Relaxed structures from a DFT study of anatase TiO2 with 1 Al for Ti and 1 P for Ti in 8 formula units; lowest arrangement found, stress-free

They can include metastable forms, forms that only their symmetry keeps from distorting, and reference structures, such as a clean host or a free molecule. Many lattices were held, and may come from another functional. Learned potentials proposed many of the starting structures, and made any amorphous part.

A crystal, started in the anatase structure (1 Al, 16 O, 1 P and 6 Ti atoms), loosely relaxed in PBEsol with the lattice free:
24
Lattice="3.8085 3.6007 0.0736 3.8353 -3.6275 0.0164 -0.1129 -0.0719 -9.769" pbc="T T T"
O 3.691 1.365 -9.391
O 3.727 -1.299 -9.331
O -0.025 -0.052 -8.142
Ti 3.711 -1.788 -7.352
O 3.553 -0.01 -7.193
Ti 3.681 1.799 -7.175
O 5.587 -1.724 -6.889
O 5.599 1.653 -6.861
O 3.688 -2.136 -5.39
O 3.65 2.014 -5.302
Ti 5.556 -1.801 -4.954
Ti 5.638 1.67 -4.953
O 1.875 -0.065 -4.521
O 5.223 -0.052 -4.415
O 2.296 -1.92 -2.98
O 1.912 1.758 -2.912
Ti 1.908 -0.097 -2.619
Ti 5.901 -0.069 -2.268
O 3.99 3.228 -2.034
O 3.835 0.052 -1.782
O 1.875 0.048 -0.464
O 6.02 0.056 -0.507
P 3.433 0.063 -0.263
Al 3.875 3.272 -0.085

A crystal, started in the anatase structure (1 Al, 16 O, 1 P and 6 Ti atoms), relaxed in PBEsol with the lattice free:
24
Lattice="3.6509 3.8506 0.0143 3.6506 -3.8499 -0.0499 0.0449 -0.0803 -9.6327" pbc="T T T"
Ti 7.162 -0.1 -9.618
O 5.405 -0.049 -9.487
Ti 3.597 -0.105 -9.437
O 3.628 -2.04 -9.239
O 3.573 1.83 -9.192
O 0.192 -0.122 -7.641
O 3.386 -0.128 -7.608
Ti 3.621 -2.098 -7.261
Ti 3.623 1.855 -7.236
O 5.449 -1.87 -6.828
O 5.442 1.61 -6.803
O 3.644 -2.142 -5.265
O 3.625 1.871 -5.21
Al 1.806 1.732 -4.922
Ti 5.457 1.914 -4.8
O 1.953 -0.091 -4.508
O 5.415 -0.154 -4.275
O 1.739 1.735 -2.954
O 1.806 -1.893 -2.882
P 5.423 -0.566 -2.773
Ti 2.141 -0.218 -2.538
O 4.041 -0.199 -2.096
O 6.695 -0.21 -2.006
O 1.77 -0.011 -0.722

A crystal, started in the anatase structure (1 Al, 16 O, 1 P and 6 Ti atoms), relaxed in r2SCAN+rVV10 with the lattice free:
24
Lattice="3.6444 3.8521 0.0289 3.6437 -3.8513 -0.0535 0.0305 -0.1034 -9.593" pbc="T T T"
Ti 7.147 -0.111 -9.577
Ti 3.589 -0.117 -9.403
O 5.39 -0.028 -9.434
O 3.632 -2.049 -9.206
O 3.537 1.822 -9.15
O 0.201 -0.137 -7.612
O 3.359 -0.143 -7.571
Ti 3.608 -2.114 -7.229
Ti 3.604 1.841 -7.196
O 5.429 -1.87 -6.791
O 5.421 1.577 -6.763
O 3.631 -2.165 -5.229
O 3.602 1.866 -5.165
Al 1.791 1.711 -4.894
Ti 5.433 1.889 -4.764
O 1.946 -0.108 -4.497
O 5.385 -0.17 -4.247
O 1.781 -1.902 -2.857
O 1.728 1.723 -2.936
P 5.405 -0.591 -2.757
Ti 2.123 -0.232 -2.53
O 4.037 -0.222 -2.078
O 6.676 -0.23 -2.007
O 1.766 -0.006 -0.712

A crystal, started in the anatase structure (1 Al, 16 O, 1 P and 6 Ti atoms), relaxed in LDA with the lattice free:
24
Lattice="3.6174 3.8052 0.0255 3.6196 -3.8071 -0.0498 0.0301 -0.094 -9.5408" pbc="T T T"
Ti 7.112 -0.108 -9.519
Ti 3.565 -0.109 -9.367
O 5.352 -0.043 -9.408
O 3.596 -2.023 -9.155
O 3.519 1.799 -9.106
O 0.196 -0.131 -7.571
O 3.342 -0.136 -7.532
Ti 3.582 -2.078 -7.193
Ti 3.577 1.81 -7.16
O 5.39 -1.843 -6.757
O 5.383 1.562 -6.725
O 3.602 -2.132 -5.206
O 3.578 1.835 -5.15
Al 1.776 1.711 -4.861
Ti 5.396 1.866 -4.747
O 1.92 -0.102 -4.453
O 5.351 -0.165 -4.232
O 1.719 1.71 -2.904
O 5.391 1.898 -2.82
P 5.372 -0.553 -2.728
Ti 2.093 -0.231 -2.509
O 3.989 -0.203 -2.055
O 6.658 -0.209 -1.986
O 1.745 -0.009 -0.702
